Relaxed structures from a DFT study of thiophene adsorbed on β-Si3N4(0001) with 6.0 NH2 and 6.0 NH per nm²

They can include metastable forms and reference structures, such as a clean host or a free molecule. Learned potentials proposed many of the starting structures, and made any amorphous part.

A slab (C4H49N69SSi45), relaxed in r2SCAN+rVV10 with the first 60 atoms held:
168
Lattice="13.1581 0 0 -6.5791 11.3953 0 0 0 30" pbc="T T F"
H 10.907 0.976 5
H 6.859 1.361 5
H 1.971 1.461 5
H 4.328 4.775 5
H 0.28 5.159 5
H 8.55 5.26 5
H -2.251 8.573 5
H 6.859 8.957 5
H 1.971 9.058 5
H 4.546 1.866 5.36
H -0.657 2.727 5.36
H 9.268 3.005 5.359
H -2.033 5.664 5.36
H 5.922 6.525 5.36
H 2.689 6.803 5.359
H 4.546 9.463 5.36
H -0.657 10.323 5.36
H -3.89 10.602 5.359
N 8.772 0 6.197
Si 10.487 0.212 6.197
Si 7.731 1.379 6.197
Si 1.52 2.207 6.197
N -0.203 2.392 6.197
N 4.609 2.426 6.197
N 8.752 2.779 6.197
N 2.193 3.798 6.197
Si 3.908 4.011 6.197
Si 1.152 5.177 6.197
Si 8.099 6.006 6.197
N -1.97 6.225 6.197
N 6.376 6.191 6.197
N 2.173 6.577 6.197
N -4.386 7.597 6.197
Si -2.672 7.809 6.197
Si 7.731 8.975 6.197
Si 1.52 9.804 6.197
N -0.203 9.989 6.197
N 4.609 10.023 6.197
N -4.406 10.375 6.197
N 4.386 0 7.649
N 10.985 1.02 7.649
N 1.97 1.372 7.649
N 6.782 1.406 7.649
Si 5.059 1.591 7.649
Si -1.152 2.42 7.649
Si 9.251 3.586 7.649
N -2.193 3.799 7.649
N 4.406 4.818 7.649
N 0.203 5.205 7.649
N 8.549 5.171 7.649
Si -1.52 5.389 7.649
Si 5.427 6.218 7.649
Si 2.672 7.384 7.649
N 4.386 7.597 7.649
N -2.173 8.617 7.649
N 1.97 8.969 7.649
N 6.782 9.003 7.649
Si 5.059 9.188 7.649
Si -1.152 10.017 7.649
Si -3.908 11.183 7.649
N 8.772 0 9.131
Si 10.493 0.2 9.102
Si 7.738 1.391 9.102
Si 1.506 2.208 9.102
N -0.219 2.391 9.094
N 4.617 2.412 9.096
N 8.76 2.792 9.093
N 2.192 3.798 9.132
Si 3.914 3.998 9.103
Si 1.159 5.189 9.102
Si 8.084 6.007 9.102
N -1.961 6.212 9.095
N 6.359 6.19 9.095
N 2.181 6.591 9.096
N -4.386 7.597 9.132
Si -2.665 7.797 9.102
Si 7.737 8.987 9.102
Si 1.506 9.805 9.103
N -0.22 9.988 9.096
N 4.617 10.01 9.095
N -4.399 10.389 9.095
N 10.991 1.001 10.556
N 1.951 1.375 10.558
N 6.797 1.422 10.556
Si 5.077 1.587 10.559
Si -1.165 2.408 10.555
Si 9.248 3.603 10.553
N -2.192 3.799 10.644
N 4.409 4.801 10.558
N 0.216 5.22 10.558
N 8.531 5.175 10.556
Si -1.503 5.385 10.555
Si 5.414 6.206 10.557
Si 2.666 7.4 10.558
N 4.385 7.597 10.65
N -2.168 8.599 10.558
N 1.949 8.973 10.559
N 6.794 9.016 10.557
Si 5.074 9.184 10.557
Si -1.162 10.005 10.558
Si -3.912 11.198 10.556
N 4.386 0 10.652
N -0.16 2.424 11.936
N 4.556 2.452 11.937
N 8.76 2.727 11.933
N -2.02 6.246 11.939
N 6.42 6.217 11.939
N 2.175 6.523 11.941
N -0.16 10.019 11.944
N 4.563 10.049 11.94
N -4.405 10.318 11.937
Si 10.476 0.227 12.02
Si 7.729 1.368 12.021
Si 1.533 2.211 12.017
Si 3.896 4.025 12.022
Si 1.144 5.162 12.022
Si 8.113 6.003 12.02
Si -2.685 7.818 12.015
Si 7.721 8.956 12.02
Si 1.536 9.808 12.022
N 8.772 0 12.181
N 2.191 3.798 12.186
N 8.77 7.593 12.184
H 4.166 1.822 12.635
H 9.512 2.688 12.62
H -0.501 3.1 12.619
H -2.441 5.612 12.617
H 2.931 6.478 12.624
H 6.078 6.889 12.624
H 4.145 9.417 12.622
H -3.644 10.264 12.613
H -0.49 10.713 12.616
N 10.914 1.13 13.427
N 6.732 1.31 13.415
N 2.063 1.367 13.437
N 4.336 4.925 13.432
N 0.142 5.091 13.429
N 8.673 5.171 13.428
N -2.239 8.716 13.429
N 6.724 8.891 13.429
N 2.095 8.978 13.432
H 1.703 0.426 13.536
H -1.256 8.93 13.53
H 11.892 1.335 13.57
H 6.059 2.044 13.572
H 8.358 4.221 13.561
H 5.319 5.118 13.559
H -0.53 5.834 13.558
H 1.787 8.026 13.568
H 6.052 9.633 13.562
H 10.466 0.826 14.28
H 7.151 0.996 14.278
H 1.909 1.899 14.284
H 3.923 4.568 14.283
H 0.64 4.889 14.285
H 8.6 5.707 14.283
H -2.624 8.339 14.285
H 7.217 8.677 14.285
H 2.032 9.516 14.284
H -2.695 10.962 14.714
C -2.056 11.382 15.475
S 4.366 1.627 15.924
H -0.74 9.75 15.987
C -1.019 10.785 16.137
C 6.233 0.278 17.014
C 5.691 1.535 17.004
H 7.077 0.001 17.631
H 5.993 2.399 17.573

A slab (C4H49N69SSi45), relaxed in r2SCAN+rVV10 with the first 60 atoms held:
168
Lattice="13.1581 0 0 -6.5791 11.3953 0 0 0 30" pbc="T T F"
H 10.907 0.976 5
H 6.859 1.361 5
H 1.971 1.461 5
H 4.328 4.775 5
H 0.28 5.159 5
H 8.55 5.26 5
H -2.251 8.573 5
H 6.859 8.957 5
H 1.971 9.058 5
H 4.546 1.866 5.36
H -0.657 2.727 5.36
H 9.268 3.005 5.359
H -2.033 5.664 5.36
H 5.922 6.525 5.36
H 2.689 6.803 5.359
H 4.546 9.463 5.36
H -0.657 10.323 5.36
H -3.89 10.602 5.359
N 8.772 0 6.197
Si 10.487 0.212 6.197
Si 7.731 1.379 6.197
Si 1.52 2.207 6.197
N -0.203 2.392 6.197
N 4.609 2.426 6.197
N 8.752 2.779 6.197
N 2.193 3.798 6.197
Si 3.908 4.011 6.197
Si 1.152 5.177 6.197
Si 8.099 6.006 6.197
N -1.97 6.225 6.197
N 6.376 6.191 6.197
N 2.173 6.577 6.197
N -4.386 7.597 6.197
Si -2.672 7.809 6.197
Si 7.731 8.975 6.197
Si 1.52 9.804 6.197
N -0.203 9.989 6.197
N 4.609 10.023 6.197
N -4.406 10.375 6.197
N 4.386 0 7.649
N 10.985 1.02 7.649
N 1.97 1.372 7.649
N 6.782 1.406 7.649
Si 5.059 1.591 7.649
Si -1.152 2.42 7.649
Si 9.251 3.586 7.649
N -2.193 3.799 7.649
N 4.406 4.818 7.649
N 0.203 5.205 7.649
N 8.549 5.171 7.649
Si -1.52 5.389 7.649
Si 5.427 6.218 7.649
Si 2.672 7.384 7.649
N 4.386 7.597 7.649
N -2.173 8.617 7.649
N 1.97 8.969 7.649
N 6.782 9.003 7.649
Si 5.059 9.188 7.649
Si -1.152 10.017 7.649
Si -3.908 11.183 7.649
N 8.772 0 9.131
Si 10.493 0.2 9.102
Si 7.738 1.39 9.101
Si 1.505 2.208 9.102
N -0.219 2.392 9.093
N 4.618 2.413 9.096
N 8.758 2.792 9.094
N 2.193 3.798 9.13
Si 3.914 3.999 9.103
Si 1.159 5.189 9.102
Si 8.085 6.007 9.102
N -1.962 6.212 9.094
N 6.36 6.19 9.095
N 2.181 6.591 9.095
N -4.386 7.597 9.132
Si -2.665 7.797 9.102
Si 7.739 8.988 9.103
Si 1.506 9.804 9.102
N -0.219 9.989 9.095
N 4.618 10.01 9.096
N -4.397 10.389 9.096
N 10.99 1.002 10.556
N 1.949 1.377 10.556
N 6.795 1.419 10.557
Si 5.074 1.588 10.558
Si -1.165 2.409 10.553
Si 9.246 3.603 10.555
N 10.964 3.798 10.643
N 4.412 4.8 10.557
N 0.216 5.22 10.556
N 8.529 5.175 10.557
Si -1.503 5.383 10.554
Si 5.416 6.206 10.557
Si 2.668 7.399 10.557
N 4.387 7.597 10.65
N -2.166 8.598 10.558
N 1.952 8.973 10.557
N 6.797 9.016 10.558
Si 5.077 9.183 10.557
Si -1.163 10.006 10.556
Si -3.913 11.201 10.559
N 4.386 0 10.652
N -0.163 2.424 11.933
N 4.563 2.45 11.942
N 8.758 2.725 11.938
N -2.021 6.244 11.935
N 6.421 6.218 11.939
N 2.174 6.524 11.94
N -0.155 10.021 11.938
N 4.565 10.049 11.939
N -4.402 10.318 11.939
Si 10.481 0.227 12.02
Si 7.729 1.363 12.015
Si 1.53 2.211 12.021
Si 3.896 4.024 12.021
Si 1.144 5.161 12.02
Si 8.115 6.006 12.021
Si -2.681 7.817 12.016
Si 7.725 8.958 12.022
Si 1.541 9.806 12.02
N 8.775 0 12.183
N 2.192 3.798 12.179
N -4.385 7.595 12.188
H 4.135 1.819 12.621
H 9.518 2.677 12.616
H -0.505 3.095 12.62
H -2.437 5.61 12.617
H 2.93 6.475 12.622
H 6.079 6.892 12.623
H 4.153 9.417 12.624
H -3.658 10.294 12.634
H -0.488 10.709 12.612
N 10.92 1.128 13.428
N 6.729 1.305 13.431
N 2.08 1.382 13.418
N 4.336 4.923 13.431
N 0.144 5.088 13.427
N 8.676 5.172 13.428
N -2.21 8.7 13.433
N 6.724 8.89 13.43
N 2.097 8.975 13.429
H 6.07 2.066 13.533
H -1.216 8.865 13.522
H 1.799 0.428 13.578
H 11.901 1.332 13.564
H 8.367 4.219 13.557
H 5.318 5.122 13.558
H -0.523 5.833 13.57
H 1.793 8.021 13.56
H 6.064 9.641 13.571
H 10.49 0.803 14.282
H 7.26 1.171 14.283
H 2.128 1.907 14.279
H 3.926 4.562 14.282
H 0.633 4.854 14.279
H 8.603 5.703 14.285
H -2.582 8.301 14.285
H 7.216 8.662 14.283
H 2.033 9.508 14.285
H -1.685 11.023 14.718
C 4.245 0.058 15.464
H -3.863 9.959 15.739
C -3.481 10.937 15.999
S 4.546 1.634 16.052
C 2.457 0.438 16.892
C 3.133 1.622 17.02
H 1.537 0.219 17.418
H 2.887 2.47 17.639

A slab (C4H49N69SSi45), relaxed in r2SCAN+rVV10 with the first 60 atoms held:
168
Lattice="13.1581 0 0 -6.5791 11.3953 0 0 0 30" pbc="T T F"
H 10.907 0.976 5
H 6.859 1.361 5
H 1.971 1.461 5
H 4.328 4.775 5
H 0.28 5.159 5
H 8.55 5.26 5
H -2.251 8.573 5
H 6.859 8.957 5
H 1.971 9.058 5
H 4.546 1.866 5.36
H -0.657 2.727 5.36
H 9.268 3.005 5.359
H -2.033 5.664 5.36
H 5.922 6.525 5.36
H 2.689 6.803 5.359
H 4.546 9.463 5.36
H -0.657 10.323 5.36
H -3.89 10.602 5.359
N 8.772 0 6.197
Si 10.487 0.212 6.197
Si 7.731 1.379 6.197
Si 1.52 2.207 6.197
N -0.203 2.392 6.197
N 4.609 2.426 6.197
N 8.752 2.779 6.197
N 2.193 3.798 6.197
Si 3.908 4.011 6.197
Si 1.152 5.177 6.197
Si 8.099 6.006 6.197
N -1.97 6.225 6.197
N 6.376 6.191 6.197
N 2.173 6.577 6.197
N -4.386 7.597 6.197
Si -2.672 7.809 6.197
Si 7.731 8.975 6.197
Si 1.52 9.804 6.197
N -0.203 9.989 6.197
N 4.609 10.023 6.197
N -4.406 10.375 6.197
N 4.386 0 7.649
N 10.985 1.02 7.649
N 1.97 1.372 7.649
N 6.782 1.406 7.649
Si 5.059 1.591 7.649
Si -1.152 2.42 7.649
Si 9.251 3.586 7.649
N -2.193 3.799 7.649
N 4.406 4.818 7.649
N 0.203 5.205 7.649
N 8.549 5.171 7.649
Si -1.52 5.389 7.649
Si 5.427 6.218 7.649
Si 2.672 7.384 7.649
N 4.386 7.597 7.649
N -2.173 8.617 7.649
N 1.97 8.969 7.649
N 6.782 9.003 7.649
Si 5.059 9.188 7.649
Si -1.152 10.017 7.649
Si -3.908 11.183 7.649
N 8.772 0 9.131
Si 10.493 0.2 9.102
Si 7.738 1.39 9.101
Si 1.506 2.208 9.102
N -0.219 2.392 9.093
N 4.618 2.413 9.096
N 8.758 2.792 9.094
N 2.193 3.798 9.13
Si 3.914 3.999 9.103
Si 1.159 5.189 9.102
Si 8.085 6.007 9.102
N -1.962 6.212 9.094
N 6.36 6.19 9.095
N 2.182 6.591 9.095
N -4.386 7.597 9.132
Si -2.665 7.797 9.102
Si 7.739 8.988 9.103
Si 1.506 9.804 9.102
N -0.219 9.989 9.095
N 4.618 10.01 9.096
N -4.398 10.389 9.096
N 10.99 1.002 10.556
N 1.949 1.377 10.556
N 6.795 1.419 10.558
Si 5.074 1.588 10.558
Si -1.165 2.409 10.553
Si 9.246 3.603 10.555
N 10.964 3.798 10.643
N 4.412 4.8 10.557
N 0.216 5.22 10.556
N 8.529 5.175 10.557
Si -1.503 5.383 10.554
Si 5.416 6.206 10.557
Si 2.668 7.399 10.557
N 4.387 7.597 10.649
N -2.166 8.598 10.558
N 1.952 8.973 10.557
N 6.797 9.016 10.558
Si 5.077 9.183 10.557
Si -1.163 10.006 10.556
Si -3.913 11.201 10.558
N 4.386 0 10.652
N -0.163 2.424 11.933
N 4.562 2.45 11.942
N 8.758 2.725 11.938
N -2.021 6.244 11.935
N 6.421 6.219 11.939
N 2.174 6.524 11.94
N -0.155 10.022 11.937
N 4.565 10.049 11.939
N -4.402 10.318 11.939
Si 10.481 0.227 12.02
Si 7.729 1.363 12.015
Si 1.53 2.211 12.02
Si 3.896 4.024 12.021
Si 1.144 5.161 12.02
Si 8.116 6.006 12.021
Si -2.681 7.817 12.016
Si 7.725 8.959 12.022
Si 1.541 9.806 12.02
N 8.776 0 12.183
N 2.192 3.799 12.179
N -4.385 7.595 12.189
H 4.133 1.819 12.62
H 9.518 2.678 12.616
H -0.504 3.095 12.62
H -2.436 5.61 12.617
H 2.93 6.476 12.623
H 6.079 6.893 12.622
H 4.153 9.417 12.624
H -3.657 10.293 12.634
H -0.487 10.708 12.612
N 10.921 1.128 13.428
N 6.73 1.306 13.432
N 2.081 1.382 13.418
N 4.336 4.924 13.431
N 0.144 5.088 13.427
N 8.676 5.172 13.429
N -2.21 8.701 13.432
N 6.724 8.89 13.43
N 2.096 8.975 13.429
H 6.071 2.067 13.532
H -1.215 8.866 13.522
H 1.798 0.428 13.576
H 11.901 1.331 13.564
H 8.366 4.22 13.558
H 5.319 5.122 13.558
H -0.522 5.834 13.57
H 1.792 8.021 13.561
H 6.066 9.642 13.573
H 10.49 0.802 14.282
H 7.26 1.174 14.284
H 2.124 1.907 14.28
H 3.925 4.565 14.282
H 0.633 4.855 14.279
H 8.603 5.704 14.285
H -2.584 8.306 14.286
H 7.214 8.657 14.282
H 2.033 9.508 14.285
H -1.7 11.015 14.717
C 4.239 0.049 15.471
H -3.881 9.962 15.738
C -3.488 10.933 16.008
S 4.559 1.616 16.073
C 2.464 0.43 16.914
C 3.151 1.607 17.05
H 1.546 0.215 17.443
H 2.917 2.451 17.679

A slab (C4H49N69SSi45), relaxed in r2SCAN+rVV10 with the first 60 atoms held:
168
Lattice="13.1581 0 0 -6.5791 11.3953 0 0 0 30" pbc="T T F"
H 10.907 0.976 5
H 6.859 1.361 5
H 1.971 1.461 5
H 4.328 4.775 5
H 0.28 5.159 5
H 8.55 5.26 5
H -2.251 8.573 5
H 6.859 8.957 5
H 1.971 9.058 5
H 4.546 1.866 5.36
H -0.657 2.727 5.36
H 9.268 3.005 5.359
H -2.033 5.664 5.36
H 5.922 6.525 5.36
H 2.689 6.803 5.359
H 4.546 9.463 5.36
H -0.657 10.323 5.36
H -3.89 10.602 5.359
N 8.772 0 6.197
Si 10.487 0.212 6.197
Si 7.731 1.379 6.197
Si 1.52 2.207 6.197
N -0.203 2.392 6.197
N 4.609 2.426 6.197
N 8.752 2.779 6.197
N 2.193 3.798 6.197
Si 3.908 4.011 6.197
Si 1.152 5.177 6.197
Si 8.099 6.006 6.197
N -1.97 6.225 6.197
N 6.376 6.191 6.197
N 2.173 6.577 6.197
N -4.386 7.597 6.197
Si -2.672 7.809 6.197
Si 7.731 8.975 6.197
Si 1.52 9.804 6.197
N -0.203 9.989 6.197
N 4.609 10.023 6.197
N -4.406 10.375 6.197
N 4.386 0 7.649
N 10.985 1.02 7.649
N 1.97 1.372 7.649
N 6.782 1.406 7.649
Si 5.059 1.591 7.649
Si -1.152 2.42 7.649
Si 9.251 3.586 7.649
N -2.193 3.799 7.649
N 4.406 4.818 7.649
N 0.203 5.205 7.649
N 8.549 5.171 7.649
Si -1.52 5.389 7.649
Si 5.427 6.218 7.649
Si 2.672 7.384 7.649
N 4.386 7.597 7.649
N -2.173 8.617 7.649
N 1.97 8.969 7.649
N 6.782 9.003 7.649
Si 5.059 9.188 7.649
Si -1.152 10.017 7.649
Si -3.908 11.183 7.649
N 8.772 0 9.132
Si 10.493 0.201 9.101
Si 7.738 1.39 9.102
Si 1.506 2.208 9.102
N -0.219 2.392 9.096
N 4.618 2.413 9.095
N 8.76 2.792 9.095
N 2.193 3.799 9.129
Si 3.914 3.999 9.102
Si 1.159 5.188 9.101
Si 8.085 6.006 9.102
N -1.963 6.211 9.095
N 6.36 6.19 9.095
N 2.18 6.591 9.095
N -4.386 7.597 9.132
Si -2.665 7.797 9.102
Si 7.738 8.987 9.102
Si 1.506 9.805 9.102
N -0.219 9.988 9.095
N 4.617 10.01 9.095
N -4.399 10.388 9.094
N 4.386 0.001 10.649
N 10.99 1.003 10.556
N 1.953 1.376 10.554
N 6.795 1.42 10.557
Si 5.074 1.588 10.557
Si -1.16 2.407 10.559
Si 9.247 3.601 10.557
N 4.41 4.802 10.556
N 0.215 5.217 10.554
N 8.532 5.174 10.557
Si -1.504 5.385 10.556
Si 5.416 6.206 10.557
Si 2.667 7.399 10.557
N 4.386 7.597 10.65
N -2.168 8.599 10.557
N 1.952 8.973 10.557
N 6.794 9.015 10.557
Si 5.075 9.183 10.556
Si -1.164 10.005 10.556
Si -3.912 11.199 10.556
N -2.192 3.797 10.652
N -0.155 2.413 11.943
N 4.564 2.454 11.939
N 8.754 2.723 11.939
N 6.421 6.216 11.94
N -2.017 6.251 11.938
N 2.173 6.523 11.938
N -0.159 10.016 11.939
N 4.561 10.049 11.939
N -4.404 10.318 11.935
Si 10.473 0.225 12.015
Si 7.722 1.363 12.019
Si 1.543 2.206 12.021
Si 3.896 4.025 12.019
Si 1.144 5.16 12.016
Si 8.116 6.006 12.02
Si -2.682 7.823 12.019
Si 7.724 8.959 12.019
Si 1.535 9.805 12.019
N 8.77 0 12.184
N 2.192 3.799 12.178
N 8.771 7.595 12.186
H 4.135 1.822 12.616
H 9.509 2.682 12.621
H -0.494 3.085 12.63
H -2.425 5.618 12.624
H 2.931 6.474 12.619
H 6.08 6.89 12.624
H 4.141 9.415 12.619
H -3.652 10.283 12.622
H -0.498 10.695 12.62
N 10.92 1.123 13.427
N 6.722 1.293 13.427
N 2.129 1.375 13.415
N 4.327 4.926 13.431
N 0.144 5.098 13.428
N 8.675 5.172 13.43
N -2.241 8.723 13.429
N 6.723 8.894 13.428
N 2.098 8.974 13.428
H 1.802 0.431 13.559
H 11.908 1.297 13.557
H 6.045 2.031 13.556
H 8.353 4.223 13.559
H 5.306 5.124 13.579
H -0.502 5.865 13.557
H 1.791 8.02 13.556
H -1.262 8.93 13.56
H 6.057 9.643 13.552
H 10.491 0.78 14.276
H 7.215 1.083 14.284
H 2.065 1.909 14.272
H 3.88 4.602 14.278
H 0.669 4.91 14.272
H 8.595 5.708 14.283
H -2.669 8.394 14.284
H 7.224 8.698 14.284
H 2.021 9.506 14.283
H -1.134 2.823 15.493
H 12.44 0.25 15.918
C -0.282 2.365 15.972
C -0.034 1.038 16.198
S 1.017 3.335 16.519
C 1.224 0.814 16.814
C 1.91 1.974 17.047
H -4.968 11.232 17.067
H 2.882 2.101 17.496
